Relaxed point defects in Fe2Pt (I41/amd)

Each is one defect in a periodic cell, named by the atoms that it adds and removes. Nearby atoms may have rearranged, and its site needn't be the most stable one. Unless it was free, the lattice is the bulk crystal's, which may come from another functional.

One interstitial H atom (Fe40HPt20, net moment 127.3 μB), relaxed in r2SCAN with the lattice free:
61
Lattice="7.45 3.725 0 -5.5875 1.8625 -11.6014 -22.3499 7.45 -23.2028" pbc="T T T"
Fe -18.513 12.085 -31.874
Pt -18.616 10.193 -29.994
Fe -24.224 8.368 -29.937
Fe -22.354 8.414 -28.049
Pt -16.748 10.245 -27.967
Pt -20.494 10.296 -27.993
Fe -20.584 8.425 -26.111
Fe -16.665 8.365 -26.111
Fe -14.899 10.258 -26.075
Fe -18.594 10.355 -26.084
Fe -18.624 8.395 -24.301
Pt -16.774 6.519 -24.228
Pt -16.723 10.265 -24.202
Pt -13.075 10.25 -24.202
Fe -14.916 8.369 -24.084
Fe -18.641 6.499 -22.31
Fe -14.927 6.545 -22.258
Pt -16.826 8.387 -22.201
Pt -13.032 8.375 -22.173
Fe -14.899 10.258 -22.173
Fe -16.874 6.511 -20.283
Fe -13.037 6.533 -20.285
Fe -14.934 8.284 -20.321
Fe -11.152 8.283 -20.31
Fe -7.471 8.507 -20.31
Pt -13.044 4.735 -18.393
Pt -9.312 8.395 -18.402
Fe -14.933 6.55 -18.284
Fe -11.141 6.515 -18.284
Fe -7.437 6.56 -18.336
Fe -5.613 6.549 -16.51
Pt -11.167 4.631 -16.392
Fe -9.306 6.514 -16.448
Pt -7.463 8.408 -16.366
Fe -13.037 6.533 -16.292
Fe -13.066 4.573 -14.482
Fe -9.289 4.566 -14.478
Fe -5.609 4.774 -14.478
Fe -7.553 6.51 -14.514
Fe -3.724 6.533 -14.519
Pt -7.449 4.67 -12.605
Pt -3.712 4.684 -12.627
Fe -5.57 2.834 -12.482
Fe -5.606 6.527 -12.545
Fe -1.843 6.538 -12.545
Fe -5.559 4.658 -10.657
Fe -1.845 4.704 -10.708
Pt -7.453 2.827 -10.572
Pt -3.66 2.815 -10.599
Pt -3.724 6.533 -10.59
Fe -1.862 2.808 -8.707
Fe -5.552 2.919 -8.72
Fe -3.612 4.692 -8.682
Fe -0.111 4.705 -8.671
H 1.863 4.67 -8.696
Pt -3.704 2.812 -6.819
Pt -0.019 2.803 -6.819
Fe 1.863 4.67 -6.819
Fe 3.752 4.654 -4.909
Pt -1.862 2.808 -4.787
Fe -1.757 0.968 -2.913

One interstitial O atom (Fe72OPt36, net moment 229.3 μB), relaxed in r2SCAN with the lattice free:
109
Lattice="-11.1671 0 0 5.5836 5.5836 11.6399 0 22.3343 23.2798" pbc="T T T"
Pt -9.285 0.939 1.016
Pt -5.586 0.937 0.995
Pt -1.886 0.939 1.016
Fe -7.434 2.795 4.906
Fe -3.737 2.795 4.906
Fe -0.002 2.81 4.907
Pt -0.002 4.648 6.841
Pt -7.439 4.648 6.852
Pt -3.732 4.648 6.852
Fe -7.444 6.512 8.705
Fe -3.727 6.512 8.705
Fe -0.002 6.509 8.704
Fe -9.305 8.373 8.75
Fe -5.586 8.372 8.749
Fe -1.866 8.373 8.75
Fe -5.586 4.648 8.765
Fe -1.863 4.648 8.751
Fe 1.859 4.648 8.751
Pt -7.44 8.378 10.613
Pt -3.732 8.378 10.613
Pt -0.002 8.378 10.604
Fe -5.586 6.516 10.693
Fe -1.864 6.521 10.675
Fe 1.86 6.521 10.675
Fe -9.309 10.231 10.689
Fe -5.586 10.231 10.723
Fe -1.863 10.231 10.689
Fe -1.855 8.383 12.55
Fe 1.851 8.383 12.55
Fe -5.586 8.387 12.583
Pt -0.002 10.231 12.643
Pt -7.46 10.231 12.657
Pt -3.712 10.231 12.657
Fe -5.586 10.231 14.544
Fe -1.847 10.231 14.535
Fe 1.842 10.231 14.535
Fe -5.586 13.742 14.535
Fe -9.348 13.904 14.524
Fe -1.823 13.904 14.524
Fe -3.674 8.41 14.571
Fe -0.002 8.387 14.56
Fe 3.67 8.41 14.571
Fe -7.497 12.052 14.571
Fe -3.674 12.052 14.571
Fe -0.002 12.076 14.56
Pt -7.46 13.931 16.44
Pt -3.711 13.931 16.44
Pt -0.002 13.941 16.438
Pt -3.713 10.231 16.46
Pt -0.002 10.231 16.452
Pt 3.709 10.231 16.46
Fe -5.586 12.069 16.547
Fe -1.851 12.084 16.546
Fe 1.846 12.084 16.546
Fe -9.325 15.815 16.512
Fe -1.846 15.815 16.512
Fe -5.586 15.815 16.578
Fe -3.713 12.094 18.42
Fe -0.002 12.092 18.406
Fe 3.708 12.094 18.42
Fe -7.454 15.815 18.402
Fe -3.718 15.815 18.402
Fe -0.002 15.815 18.372
Pt -5.586 13.942 18.47
Pt -1.856 13.961 18.482
Pt 1.852 13.961 18.482
Pt -9.315 17.669 18.482
Pt -5.586 17.687 18.47
Pt -1.856 17.669 18.482
Fe -5.586 15.815 20.33
Fe -1.861 15.815 20.346
Fe 1.857 15.815 20.346
Fe -7.45 17.674 20.39
Fe -3.722 17.674 20.39
Fe -0.002 17.674 20.389
Pt -5.586 17.668 22.243
Pt -1.856 17.669 22.253
Pt 1.852 17.669 22.253
Fe -7.448 19.525 22.315
Fe -3.724 19.525 22.315
Fe -0.002 19.531 22.333
Fe -3.733 17.663 24.189
Fe -0.002 17.659 24.223
Fe 3.729 17.663 24.189
Fe -7.424 21.398 24.188
Fe -3.748 21.398 24.188
Fe -0.002 21.398 24.157
Pt -5.586 19.526 24.275
Pt -1.886 19.524 24.295
Pt 1.882 19.524 24.295
Fe -5.586 21.398 26.191
Fe -2.075 21.398 26.2
O -0.002 21.398 26.187
Fe 2.07 21.398 26.2
Fe -7.407 23.31 26.164
Fe -3.765 23.31 26.164
Fe -0.002 23.471 26.175
Pt -5.586 23.272 28.078
Pt -1.877 23.282 28.08
Pt 1.873 23.282 28.08
Fe -5.586 25.122 30.046
Fe -1.875 25.12 30.06
Fe 1.871 25.12 30.06
Fe -3.727 25.118 31.985
Fe -0.002 25.121 31.984
Fe 3.723 25.118 31.985
Pt -3.713 26.982 33.905
Pt -0.002 26.982 33.894
Pt 3.709 26.982 33.905

One interstitial F atom (FFe72Pt36, net moment 228.8 μB), relaxed in r2SCAN with the lattice free:
109
Lattice="-11.1772 0 0 5.5886 5.5886 11.64 0 22.3543 23.28" pbc="T T T"
Pt -9.311 0.934 1.005
Pt -1.892 0.934 1.005
Fe -7.451 2.799 4.9
Fe -3.752 2.799 4.9
Fe -0.013 2.817 4.892
Pt -7.454 4.652 6.837
Pt -3.749 4.652 6.837
Pt -0.013 4.652 6.822
Fe -1.872 4.652 8.733
Fe 1.847 4.652 8.733
Fe -7.454 6.52 8.686
Fe -3.749 6.52 8.686
Fe -0.013 6.511 8.687
Fe -5.601 8.384 8.73
Fe -5.601 4.652 8.75
Fe -1.877 6.536 10.644
Fe 1.851 6.536 10.644
Pt -7.455 8.385 10.596
Pt -3.748 8.385 10.596
Pt -0.013 8.388 10.582
Fe -5.601 6.526 10.667
Fe -9.327 10.24 10.668
Fe -5.601 10.24 10.708
Fe -1.876 10.24 10.668
Fe -1.866 8.391 12.519
Fe 1.84 8.391 12.519
Pt -0.013 6.527 12.613
Fe -5.601 8.408 12.565
Pt -7.482 10.24 12.64
Pt -3.72 10.24 12.64
Pt -0.013 10.24 12.619
Fe -0.013 8.405 14.542
Fe -5.601 10.24 14.532
Fe -1.848 10.24 14.518
Fe 1.822 10.24 14.518
Fe -0.013 12.075 14.542
Fe -5.601 13.633 14.519
Fe -9.38 13.89 14.508
Fe -1.823 13.89 14.508
Fe -3.663 8.43 14.551
Fe 3.637 8.43 14.551
Fe -7.54 12.051 14.551
Fe -3.663 12.051 14.551
Pt -3.726 10.24 16.447
Pt -0.013 10.24 16.44
Pt 3.7 10.24 16.447
Pt -0.013 13.948 16.419
Pt -7.472 13.95 16.415
Pt -3.731 13.95 16.415
Fe -5.601 12.075 16.532
Fe -1.862 12.093 16.54
Fe 1.836 12.093 16.54
Fe -9.358 15.829 16.494
Fe -1.845 15.829 16.494
Fe -5.601 15.829 16.649
Fe -3.717 12.104 18.415
Fe -0.013 12.103 18.391
Fe 3.692 12.104 18.415
Fe -7.476 15.829 18.392
Fe -3.727 15.829 18.392
Fe -0.013 15.829 18.352
Pt -5.601 13.937 18.457
Pt -1.868 13.975 18.463
Pt 1.842 13.975 18.463
Pt -9.335 17.682 18.463
Pt -5.601 17.721 18.457
Pt -1.868 17.682 18.463
Fe -5.601 15.829 20.309
Fe -1.87 15.829 20.329
Fe 1.844 15.829 20.329
Fe -3.733 13.977 20.374
Fe 3.707 13.977 20.374
Fe -7.47 17.681 20.374
Fe -3.733 17.681 20.374
Fe -0.013 17.685 20.37
Pt -5.601 17.681 22.222
Pt -1.866 17.684 22.236
Pt 1.841 17.684 22.236
Fe -7.465 19.533 22.284
Fe -3.738 19.533 22.284
Fe -0.013 19.543 22.307
Fe -0.013 21.417 24.05
Fe -3.748 17.678 24.159
Fe -0.013 17.661 24.205
Fe 3.723 17.678 24.159
Fe -7.436 21.417 24.167
Fe -3.767 21.417 24.167
Pt -5.601 19.542 24.253
Pt -1.892 19.547 24.285
Pt 1.866 19.547 24.285
Fe -7.412 23.356 26.148
Fe -3.791 23.356 26.148
Fe -5.601 21.417 26.167
Fe -2.208 21.417 26.18
F -0.013 21.417 26.17
Fe 2.183 21.417 26.18
Fe -0.013 23.613 26.159
Pt -5.601 23.298 28.059
Pt -1.884 23.296 28.055
Pt 1.858 23.296 28.055
Fe -5.601 25.143 30.031
Fe -1.897 25.142 30.055
Fe 1.871 25.142 30.055
Fe -3.749 25.138 31.966
Fe -0.013 25.146 31.967
Fe 3.724 25.138 31.966
Pt -3.71 27.006 33.882
Pt -0.013 27.006 33.877
Pt 3.684 27.006 33.882

One interstitial C atom (CFe72Pt36, net moment 227.2 μB), relaxed in r2SCAN with the lattice free:
109
Lattice="-11.1716 0 0 5.5858 5.5858 11.6019 0 22.3433 23.2037" pbc="T T T"
Pt -9.314 0.921 1.038
Pt -5.584 0.92 1.023
Pt -1.872 0.92 1.023
Fe -9.314 2.779 2.948
Fe -5.579 2.779 2.927
Fe -1.877 2.779 2.927
Fe -7.451 2.779 4.882
Fe -3.728 2.779 4.89
Fe -0.005 2.779 4.882
Pt -7.437 4.663 6.824
Pt -3.728 4.651 6.822
Pt -0.019 4.663 6.824
Fe -5.561 4.676 8.73
Fe -1.895 4.676 8.73
Fe 1.858 4.751 8.729
Fe -7.417 6.532 8.684
Fe -3.728 6.517 8.691
Fe -0.039 6.532 8.684
Fe -9.314 8.365 8.719
Fe -5.576 8.365 8.723
Fe -1.88 8.365 8.723
Pt -7.442 8.365 10.592
Pt -3.728 8.365 10.607
Pt -0.014 8.365 10.592
Fe -5.582 6.511 10.694
Fe -1.874 6.511 10.694
Fe 1.858 6.51 10.661
Fe -9.314 10.22 10.661
Fe -5.582 10.219 10.694
Fe -1.874 10.219 10.694
Fe 1.858 8.365 12.524
Fe -5.591 8.365 12.557
Fe -1.865 8.365 12.557
Pt -7.458 10.224 12.625
Pt -3.728 10.223 12.64
Pt 0.001 10.224 12.625
Fe -5.592 12.085 12.558
Fe -1.864 12.085 12.558
Fe -5.593 10.221 14.493
Fe -1.863 10.221 14.493
Fe 1.858 10.216 14.487
Fe -7.458 12.086 14.523
Fe -3.728 12.086 14.538
Fe 0.002 12.086 14.523
Pt -3.728 10.225 16.41
Pt -0.001 10.221 16.391
Pt 3.717 10.221 16.391
Pt -7.455 13.951 16.376
Pt -3.728 13.951 16.39
Pt -0.001 13.951 16.376
Fe -5.593 12.087 16.458
Fe -1.863 12.087 16.458
Fe 1.858 12.087 16.459
Fe -9.314 15.814 16.459
Fe -5.593 15.815 16.458
Fe -1.863 15.815 16.458
Fe -3.728 12.104 18.335
Fe 0.004 12.097 18.322
Fe 3.711 12.097 18.322
Fe -7.46 15.805 18.322
Fe -3.728 15.798 18.335
Fe 0.004 15.805 18.322
Pt -5.599 13.951 18.407
Pt -1.857 13.951 18.407
Pt 1.858 13.951 18.409
Pt -9.314 17.665 18.424
Pt -5.605 17.652 18.426
Pt -1.851 17.652 18.426
Fe -5.625 15.784 20.286
Fe -1.831 15.784 20.286
Fe 1.858 15.799 20.293
Fe -7.481 17.64 20.332
Fe -3.728 17.565 20.33
Fe 0.025 17.64 20.332
Fe -9.314 19.537 20.297
C -3.728 19.537 20.309
Pt -5.612 17.66 22.192
Pt -1.844 17.66 22.192
Pt 1.858 17.666 22.211
Fe -7.467 19.537 22.283
Fe -3.728 19.537 22.261
Fe 0.011 19.537 22.283
Fe -3.728 17.674 24.134
Fe -3.728 21.399 24.134
Pt -5.588 19.537 24.208
Pt -1.868 19.537 24.208
Pt 1.858 19.537 24.228
Fe -7.45 21.402 24.16
Fe -0.006 21.402 24.16
Fe -3.728 19.537 26.068
Fe -0.007 19.537 26.08
Fe 3.723 19.537 26.08
Fe -5.584 21.402 26.125
Fe -1.872 21.402 26.125
Fe 1.858 21.402 26.14
Fe -7.449 23.267 26.095
Fe -3.728 23.271 26.089
Fe -0.007 23.267 26.095
Pt -5.587 23.266 27.993
Pt -1.869 23.266 27.993
Pt 1.858 23.262 28.012
Fe -5.583 25.122 29.957
Fe -1.873 25.122 29.957
Fe 1.858 25.122 29.958
Fe -0.114 25.122 31.889
Fe 3.829 25.122 31.889
Pt -3.728 26.993 33.813
Pt -0.026 27 33.794
Pt 3.742 27 33.794

One interstitial N atom (Fe72NPt36, net moment 229.3 μB), relaxed in r2SCAN with the lattice free:
109
Lattice="-11.1675 0 0 5.5838 5.5837 11.6324 0 22.335 23.2649" pbc="T T T"
Pt -9.286 0.942 1.016
Pt -5.586 0.936 0.998
Pt -1.886 0.942 1.016
Fe -5.586 2.802 2.92
Fe -7.437 2.794 4.899
Fe -3.735 2.794 4.899
Fe -0.002 2.806 4.895
Pt -7.443 4.648 6.847
Pt -3.729 4.648 6.847
Pt -0.002 4.648 6.835
Fe -1.865 4.648 8.747
Fe 1.861 4.648 8.747
Fe -7.445 6.513 8.703
Fe -3.727 6.513 8.703
Fe -0.002 6.511 8.697
Fe -9.305 8.373 8.741
Fe -5.586 8.377 8.743
Fe -1.867 8.373 8.741
Fe -5.586 4.648 8.76
Pt -7.441 8.376 10.609
Pt -3.731 8.376 10.609
Pt -0.002 8.375 10.597
Fe -5.586 6.513 10.693
Fe -1.866 6.515 10.676
Fe 1.861 6.515 10.676
Fe -9.309 10.232 10.681
Fe -5.586 10.232 10.716
Fe -1.863 10.232 10.681
Fe -1.856 8.381 12.545
Fe 1.851 8.381 12.545
Fe -5.586 8.384 12.579
Pt -7.461 10.232 12.649
Pt -3.711 10.232 12.649
Pt -0.002 10.232 12.634
Fe -5.586 10.232 14.53
Fe -1.848 10.232 14.524
Fe 1.844 10.232 14.524
Fe -5.586 13.813 14.524
Fe -9.343 13.915 14.514
Fe -1.828 13.915 14.514
Fe -3.685 8.405 14.562
Fe 3.681 8.405 14.562
Fe -7.487 12.058 14.562
Fe -3.685 12.058 14.562
Fe -0.002 12.078 14.552
Pt -3.714 10.232 16.446
Pt -0.002 10.232 16.442
Pt 3.71 10.232 16.446
Pt -7.464 13.931 16.428
Pt -3.708 13.931 16.428
Pt -0.002 13.941 16.428
Fe -5.586 12.074 16.527
Fe -1.853 12.085 16.531
Fe 1.849 12.085 16.531
Fe -9.322 15.815 16.498
Fe -5.586 15.815 16.522
Fe -1.85 15.815 16.498
Fe -3.719 12.095 18.401
Fe -0.002 12.092 18.395
Fe 3.715 12.095 18.401
Fe -7.451 15.815 18.383
Fe -3.721 15.815 18.383
Fe -0.002 15.815 18.36
Pt -5.586 13.953 18.455
Pt -1.858 13.96 18.468
Pt 1.854 13.96 18.468
Pt -9.314 17.67 18.468
Pt -5.586 17.678 18.455
Pt -1.858 17.67 18.468
Fe -5.586 15.815 20.317
Fe -1.857 15.815 20.334
Fe 1.853 15.815 20.334
Fe -7.451 17.675 20.373
Fe -3.721 17.675 20.373
Fe -0.002 17.67 20.375
Pt -5.586 17.672 22.229
Pt -1.857 17.671 22.241
Pt 1.853 17.671 22.241
Fe -7.45 19.533 22.308
Fe -3.722 19.533 22.308
Fe -0.002 19.534 22.326
Fe -3.732 17.666 24.177
Fe -0.002 17.663 24.211
Fe 3.728 17.666 24.177
Fe -7.428 21.399 24.182
Fe -3.744 21.399 24.182
Fe -0.002 21.399 24.186
Pt -5.586 19.527 24.262
Pt -1.886 19.521 24.281
Pt 1.882 19.521 24.281
Fe -7.412 23.3 26.146
Fe -3.76 23.3 26.146
Fe -5.586 21.399 26.179
Fe -2.004 21.399 26.184
N -0.002 21.399 26.171
Fe 2 21.399 26.184
Fe -0.002 23.401 26.157
Pt -5.586 23.274 28.06
Pt -1.88 23.283 28.06
Pt 1.876 23.283 28.06
Fe -5.586 25.123 30.027
Fe -1.869 25.119 30.033
Fe 1.864 25.119 30.033
Fe -3.727 25.118 31.968
Fe -0.002 25.12 31.962
Fe 3.722 25.118 31.968
Pt -3.723 26.983 33.886
Pt -0.002 26.983 33.874
Pt 3.719 26.983 33.886

One interstitial He atom (Fe72HePt36, net moment 228.3 μB), relaxed in r2SCAN with the lattice free:
109
Lattice="-11.1747 0 0.0006 5.5867 5.5882 11.626 -0.0014 22.3572 23.2506" pbc="T T T"
Pt -9.304 0.93 1.011
Pt -5.593 0.929 1.011
Pt -1.859 0.923 1.027
Fe -9.308 2.787 2.929
Fe -5.59 2.787 2.929
Fe -1.859 2.799 2.923
Fe -3.739 2.791 4.848
Fe 0.017 2.792 4.848
Fe -7.448 2.791 4.863
Pt -7.448 4.654 6.808
Pt -3.734 4.662 6.802
Pt 0.012 4.662 6.802
Fe -5.615 4.655 8.727
Fe -1.861 4.685 8.712
Fe 1.894 4.656 8.727
Fe -7.447 6.49 8.701
Fe -3.809 6.471 8.693
Fe 0.086 6.47 8.693
Fe -1.861 8.02 8.723
Fe -9.257 8.304 8.735
Fe -5.641 8.308 8.736
Pt -7.45 8.373 10.627
Pt -3.716 8.392 10.581
Pt -0.005 8.391 10.582
Fe -5.593 6.515 10.721
Fe -1.862 6.483 10.679
Fe 1.872 6.513 10.721
Fe -9.284 10.249 10.717
Fe -5.615 10.249 10.714
Fe -1.86 10.244 10.863
Fe -5.584 8.365 12.585
Fe -1.861 8.367 12.58
Fe 1.862 8.361 12.588
Pt -7.45 10.248 12.643
Pt -3.757 10.246 12.642
Pt 0.035 10.246 12.643
Fe -5.592 10.243 14.507
Fe -1.862 10.237 14.494
Fe 1.869 10.243 14.507
Fe -7.448 12.105 14.547
Fe -3.715 12.114 14.555
Fe -0.009 12.115 14.556
Pt -3.715 10.242 16.401
Pt -0.007 10.242 16.401
Pt 3.726 10.25 16.411
Pt -7.449 13.938 16.41
Pt -3.719 13.983 16.416
Pt -0.004 13.984 16.416
Fe -5.56 12.114 16.462
Fe -1.861 12.108 16.484
Fe 1.836 12.114 16.461
Fe -9.326 15.835 16.47
Fe -5.571 15.835 16.472
Fe -1.862 15.84 16.517
Fe -7.448 15.833 18.191
Fe -3.714 12.103 18.333
Fe -0.008 12.104 18.333
Fe 3.725 12.085 18.334
Fe -3.685 15.837 18.376
Fe -0.039 15.837 18.375
Pt -5.592 13.979 18.471
Pt -1.862 13.953 18.451
Pt 1.87 13.981 18.47
Pt -9.301 17.687 18.473
Pt -5.596 17.689 18.474
Pt -1.862 17.723 18.453
Fe -5.227 15.835 20.331
Fe -1.87 15.838 20.342
Fe 1.509 15.835 20.328
He 3.729 15.825 20.339
Fe -3.674 17.782 20.363
Fe -0.051 17.779 20.363
Fe -7.449 18.048 20.354
Pt -5.598 17.691 22.211
Pt 1.875 17.69 22.209
Pt -1.863 17.711 22.253
Fe -7.449 19.604 22.303
Fe -3.721 19.568 22.345
Fe -0.003 19.565 22.343
Fe -3.73 17.723 24.217
Fe 0.006 17.72 24.212
Fe 3.726 17.712 24.215
Fe -7.45 21.428 24.162
Fe -3.724 21.424 24.194
Fe 0.002 21.424 24.192
Pt -5.598 19.567 24.262
Pt -1.861 19.57 24.278
Pt 1.874 19.565 24.261
Fe -3.731 19.572 26.124
Fe 0.008 19.57 26.124
Fe 3.725 19.57 26.134
Fe -7.45 23.287 26.134
Fe -3.729 23.282 26.126
Fe 0.006 23.283 26.126
Fe -5.594 21.428 26.171
Fe -1.859 21.426 26.186
Fe 1.868 21.427 26.171
Pt -5.588 23.28 28.045
Pt -1.862 23.319 28.038
Pt 1.863 23.281 28.045
Fe -5.588 25.156 29.962
Fe -1.863 25.183 29.969
Fe 1.864 25.157 29.961
Fe -3.799 25.205 31.942
Fe 0.074 25.207 31.943
Fe 3.725 25.18 31.953
Pt -3.747 27.015 33.853
Pt 0.021 27.015 33.854
Pt 3.726 27.012 33.872

One interstitial B atom (BFe72Pt36, net moment 226.8 μB), relaxed in r2SCAN with the lattice free:
109
Lattice="-11.1724 0 0 5.5862 5.5862 11.6058 0 22.3448 23.2116" pbc="T T T"
Pt -9.302 0.926 1.01
Pt -5.591 0.926 1.01
Pt -1.86 0.925 1.029
Fe -9.302 2.786 2.915
Fe -5.591 2.786 2.915
Fe -1.86 2.791 2.924
Fe -7.446 2.79 4.846
Fe -3.728 2.788 4.843
Fe 0.008 2.788 4.843
Pt -7.446 4.653 6.796
Pt -3.732 4.653 6.796
Pt 0.012 4.653 6.796
Fe -5.605 4.653 8.713
Fe -1.86 4.653 8.708
Fe 1.884 4.653 8.713
Fe -7.446 6.494 8.685
Fe -3.773 6.481 8.677
Fe 0.053 6.481 8.677
Fe -1.86 8.227 8.723
Fe -9.275 8.326 8.722
Fe -5.618 8.326 8.722
Pt -7.446 8.367 10.602
Pt -3.741 8.368 10.581
Pt 0.02 8.368 10.581
Fe -5.591 6.507 10.693
Fe -1.86 6.502 10.652
Fe 1.871 6.507 10.693
Fe -9.288 10.239 10.676
Fe -5.604 10.239 10.676
Fe -1.86 10.239 10.694
Fe -1.86 8.372 12.537
Fe -5.582 8.37 12.555
Fe 1.861 8.37 12.555
Pt -7.446 10.239 12.619
Pt -3.73 10.239 12.605
Pt 0.009 10.239 12.605
Fe -5.584 10.239 14.474
Fe -1.86 10.239 14.46
Fe 1.864 10.239 14.474
Fe -7.446 12.101 14.53
Fe -3.716 12.106 14.521
Fe -0.004 12.106 14.521
Pt -3.719 10.239 16.37
Pt -0.002 10.239 16.37
Pt 3.726 10.239 16.386
Fe -5.578 12.104 16.449
Fe 1.858 12.104 16.449
Pt -7.446 13.956 16.399
Pt -3.719 13.97 16.388
Pt -0.001 13.97 16.388
Fe -1.86 12.102 16.452
Fe -9.313 15.825 16.468
Fe -5.579 15.825 16.468
Fe -1.86 15.825 16.494
Fe -3.714 12.094 18.311
Fe -0.006 12.094 18.311
Fe 3.726 12.081 18.328
Fe -7.446 15.825 18.31
Pt -5.575 13.945 18.424
Pt 1.855 13.945 18.424
Pt -1.86 13.95 18.421
Fe -3.71 15.825 18.352
Fe -0.011 15.825 18.352
Pt -9.318 17.706 18.424
Pt -5.575 17.706 18.424
Pt -1.86 17.7 18.421
B -7.446 15.825 20.305
Fe -5.435 15.825 20.281
Fe -1.86 15.825 20.296
Fe 1.715 15.825 20.281
Fe -3.689 17.738 20.328
Fe -0.032 17.738 20.328
Fe -7.446 17.837 20.329
Pt -5.566 17.696 22.186
Pt -1.86 17.697 22.208
Pt 1.846 17.696 22.186
Fe -7.446 19.562 22.258
Fe -3.715 19.557 22.299
Fe -0.005 19.557 22.299
Fe 3.726 17.692 24.142
Fe -7.446 21.411 24.116
Fe -3.725 17.693 24.161
Fe 0.005 17.693 24.161
Pt -5.591 19.552 24.222
Pt -1.86 19.553 24.24
Pt 1.871 19.552 24.222
Fe -3.723 21.411 24.158
Fe 0.003 21.411 24.158
Fe -3.727 19.556 26.089
Fe 0.007 19.556 26.089
Fe 3.726 19.564 26.089
Fe -5.599 21.411 26.127
Fe 1.879 21.411 26.127
Fe -7.446 23.258 26.089
Fe -3.727 23.267 26.089
Fe 0.007 23.267 26.089
Fe -1.86 21.411 26.15
Pt -5.587 23.266 27.994
Pt -1.86 23.281 28.005
Pt 1.867 23.266 27.994
Fe -5.592 25.142 29.917
Fe 1.872 25.142 29.917
Fe -1.86 25.156 29.933
Fe -3.773 25.169 31.888
Fe 0.053 25.169 31.888
Fe 3.726 25.156 31.897
Pt -3.735 26.997 33.795
Pt 0.015 26.997 33.795
Pt 3.726 26.997 33.814

One interstitial Zn atom (Fe72Pt36Zn, net moment 226.7 μB), relaxed in r2SCAN with the lattice free:
109
Lattice="-11.0286 0 0 5.5143 -5.6927 11.5959 22.0573 0.0129 23.198" pbc="T T T"
Zn -0.002 -0.247 2.811
Fe -8.802 -1.097 2.896
Fe -2.231 -1.097 2.896
Fe -5.516 -1.038 2.934
Fe -7.282 -1 4.854
Fe -3.751 -1 4.854
Fe -0.002 -1.025 5.053
Fe -5.516 -0.993 6.742
Fe -1.876 -0.947 6.701
Fe 1.872 -0.947 6.701
Pt -0.002 -2.86 6.847
Pt -3.667 -2.875 6.851
Pt 3.663 -2.875 6.851
Fe -3.596 -0.946 8.644
Fe 3.592 -0.946 8.644
Fe -1.79 -2.772 8.718
Fe 1.785 -2.772 8.718
Fe -0.002 -0.938 8.672
Fe 5.512 -2.845 8.75
Fe -5.516 -4.767 10.457
Fe 5.512 -0.985 10.501
Fe -1.828 -4.753 10.63
Fe 1.824 -4.753 10.63
Pt -3.619 -2.859 10.584
Pt 3.615 -2.859 10.584
Pt -0.002 -2.839 10.622
Fe 1.832 -0.941 10.68
Fe 9.192 -0.941 10.68
Fe 5.512 -2.772 12.38
Pt -0.002 -4.76 12.607
Pt 3.743 -4.766 12.623
Pt 7.281 -4.766 12.623
Fe -1.821 -2.834 12.557
Fe 1.817 -2.834 12.557
Pt 3.697 -0.931 12.582
Pt 7.328 -0.931 12.582
Pt 11.026 -0.941 12.626
Fe -1.802 -4.715 14.463
Fe 1.798 -4.715 14.463
Fe 5.512 -3.714 14.474
Fe 11.026 -2.777 14.543
Fe 3.428 -2.699 14.519
Fe 7.596 -2.699 14.519
Fe 5.512 -1.093 14.515
Fe 9.194 -0.769 14.497
Fe 12.859 -0.769 14.497
Pt -0.002 -4.753 16.343
Pt 3.699 -4.761 16.262
Pt 7.325 -4.761 16.262
Pt 3.672 -0.929 16.407
Pt 7.352 -0.929 16.407
Pt 11.026 -0.887 16.444
Fe 9.242 -2.819 16.481
Fe 12.811 -2.819 16.481
Fe 5.512 -2.798 16.603
Fe 3.633 -2.882 18.331
Fe 7.391 -2.882 18.331
Pt 1.84 -4.765 18.361
Pt 5.512 -4.751 18.373
Pt 9.184 -4.765 18.361
Fe 11.026 -2.829 18.361
Pt 16.541 -0.966 18.457
Pt 9.172 -0.941 18.466
Pt 12.881 -0.941 18.466
Fe 11.026 -4.752 20.239
Fe 9.074 -2.885 20.236
Fe 12.979 -2.885 20.236
Fe 3.709 -4.799 20.287
Fe 7.315 -4.799 20.287
Fe 5.512 -2.906 20.279
Fe 14.775 -1.025 20.319
Fe 18.306 -1.025 20.319
Fe 11.026 -0.973 20.358
Pt 9.212 -4.762 22.134
Pt 12.841 -4.762 22.134
Fe 11.026 -2.859 22.08
Pt 5.512 -4.777 22.189
Pt 12.966 -0.969 22.176
Pt 16.541 -0.981 22.231
Pt 20.115 -0.969 22.176
Fe 7.331 -2.916 22.252
Fe 14.722 -2.916 22.252
Fe 11.026 -1.089 23.819
Fe 7.378 -4.765 24.115
Fe 11.026 -4.767 24.076
Fe 14.675 -4.765 24.115
Pt 9.197 -2.89 24.171
Pt 12.856 -2.89 24.171
Pt 16.541 -2.901 24.22
Fe 14.731 -0.989 24.19
Fe 18.35 -0.989 24.19
Fe 9.36 -4.756 26.107
Fe 12.693 -4.756 26.107
Fe 16.541 -4.774 26.129
Fe 14.717 -3.063 26.096
Fe 18.365 -3.063 26.096
Fe 22.055 -2.826 26.087
Pt 12.869 -2.868 27.988
Pt 16.541 -2.946 28.024
Pt 20.213 -2.868 27.988
Fe 22.055 -4.751 28.105
Fe 14.667 -4.756 28.159
Fe 18.414 -4.756 28.159
Fe 20.266 -4.744 29.998
Fe 23.844 -4.744 29.998
Fe 16.541 -4.754 30.182
Fe 18.535 -4.745 31.903
Fe 22.055 -4.74 31.915
Fe 25.575 -4.745 31.903
